Relaxed structures: I41/amd ZrSiO4(100) on I4/mmm Bi2O2Se(101)

2 cells of ZrSiO4(100) on 3 of Bi2O2Se(101), with [011] along [1-3-1]; the film is strained by −2.7% and −2.9% in the plane and +1.7% along its normal. The learned potential PET-MAD placed the film on the substrate, for up to three pairs of terminations. DFT then relaxed up to 6 Å on each side of the interface, with the rest of the substrate held and the rest of the film rigid, and the same atoms of each slab alone.

The strained slab of I41/amd ZrSiO4(100) alone (96 O, 24 Si and 24 Zr atoms), relaxed in r2SCAN+rVV10:
144
Lattice="-5.8267 -6.4131 0 5.8267 -6.4131 0 0 0 33.6" pbc="T T F"
O 0.299 -9.878 7.208
O -4.507 -6.671 7.208
O 1.32 -6.671 7.208
O 0.299 -3.465 7.208
Si 1.469 -9.878 8.289
O -3.219 -8.715 8.277
O 2.608 -8.715 8.277
O -0.989 -7.835 8.277
Si 0.15 -6.672 8.288
O -0.989 -5.508 8.278
O 4.838 -5.508 8.278
O -3.219 -4.629 8.278
O 2.608 -4.628 8.279
Si 1.469 -3.465 8.289
O -0.989 -1.422 8.277
Si 0.15 -0.258 8.288
Zr -1.344 -9.878 8.472
Zr -2.863 -6.672 8.472
Zr 2.963 -6.672 8.472
Zr -1.344 -3.465 8.472
O 0.557 -9.877 9.656
O -4.765 -6.673 9.656
O 1.062 -6.673 9.656
O 0.557 -3.464 9.656
O -1.765 -9.877 10.529
O -2.443 -6.672 10.529
O 3.384 -6.672 10.529
O -1.765 -3.464 10.529
O -0.347 -11.886 11.765
Zr 0.116 -9.877 11.756
O 1.966 -8.68 11.766
O -0.348 -7.869 11.766
Zr -4.324 -6.671 11.755
Si -1.413 -6.671 11.767
Zr 1.503 -6.671 11.756
Si 4.414 -6.671 11.767
O -0.347 -5.473 11.765
O -3.861 -4.662 11.765
O 1.966 -4.662 11.765
Si -2.795 -3.465 11.767
Zr 0.116 -3.464 11.756
Si 3.032 -3.465 11.767
O 1.966 -2.267 11.766
O -0.348 -1.456 11.766
O -1.782 -9.879 13.001
O -2.426 -6.67 13.001
O 3.401 -6.67 13.001
O -1.782 -3.465 13.001
O 0.488 -9.877 13.879
O -4.696 -6.671 13.879
O 1.131 -6.671 13.879
O 0.488 -3.463 13.879
Zr -1.388 -9.877 15.12
Si 1.504 -9.877 15.12
O -3.248 -8.687 15.12
O 2.579 -8.687 15.12
O -0.962 -7.86 15.119
Zr -2.819 -6.671 15.12
Si 0.115 -6.671 15.12
Zr 3.008 -6.671 15.12
O -0.959 -5.48 15.12
O 4.868 -5.48 15.12
O -3.248 -4.655 15.12
O 2.578 -4.655 15.12
Zr -1.388 -3.464 15.12
Si 1.504 -3.464 15.12
O -0.962 -1.446 15.119
Si 0.115 -0.258 15.12
O 0.488 -9.876 16.361
O -4.696 -6.672 16.361
O 1.131 -6.672 16.361
O 0.488 -3.463 16.361
O -1.783 -9.878 17.239
O -2.426 -6.67 17.239
O 3.401 -6.67 17.239
O -1.783 -3.465 17.239
O -0.334 -11.893 18.48
Zr 0.094 -9.877 18.48
O 1.954 -8.687 18.48
O -0.335 -7.861 18.48
Zr -4.302 -6.671 18.48
Si -1.409 -6.67 18.48
Zr 1.525 -6.671 18.48
Si 4.418 -6.67 18.48
O -0.334 -5.48 18.48
O -3.875 -4.653 18.479
O 1.952 -4.653 18.479
Si -2.798 -3.464 18.48
Zr 0.094 -3.464 18.48
Si 3.028 -3.464 18.48
O 1.954 -2.274 18.48
O -0.335 -1.448 18.48
O -1.782 -9.879 19.721
O -2.426 -6.67 19.721
O 3.401 -6.67 19.721
O -1.782 -3.465 19.721
O 0.488 -9.877 20.599
O -4.696 -6.671 20.599
O 1.131 -6.671 20.599
O 0.488 -3.463 20.599
Zr -1.407 -9.878 21.846
Si 1.501 -9.878 21.833
O -3.26 -8.68 21.833
O 2.566 -8.68 21.833
O -0.948 -7.868 21.832
Zr -2.8 -6.671 21.846
Si 0.118 -6.671 21.832
Zr 3.027 -6.671 21.846
O -0.947 -5.474 21.832
O 4.88 -5.474 21.832
O -3.26 -4.662 21.831
O 2.566 -4.661 21.831
Zr -1.407 -3.464 21.846
Si 1.501 -3.465 21.833
O -0.948 -1.455 21.832
Si 0.118 -0.258 21.832
O 0.473 -9.879 23.07
O -4.682 -6.671 23.07
O 1.145 -6.671 23.07
O 0.473 -3.466 23.07
O -1.847 -9.881 23.942
O -2.36 -6.671 23.942
O 3.467 -6.671 23.942
O -1.847 -3.467 23.942
Zr 0.047 -9.88 25.126
Zr -4.255 -6.672 25.125
Zr 1.572 -6.672 25.125
Zr 0.047 -3.466 25.126
O -0.31 -11.919 25.322
O 1.929 -8.713 25.319
O -0.309 -7.838 25.322
Si -1.447 -6.673 25.311
Si 4.38 -6.673 25.311
O -0.31 -5.506 25.322
O -3.899 -4.631 25.324
O 1.927 -4.631 25.324
Si -2.761 -3.466 25.311
Si 3.066 -3.466 25.311
O 1.929 -2.3 25.319
O -0.309 -1.425 25.322
O -1.597 -9.877 26.395
O -2.612 -6.673 26.395
O 3.215 -6.673 26.395
O -1.597 -3.464 26.395
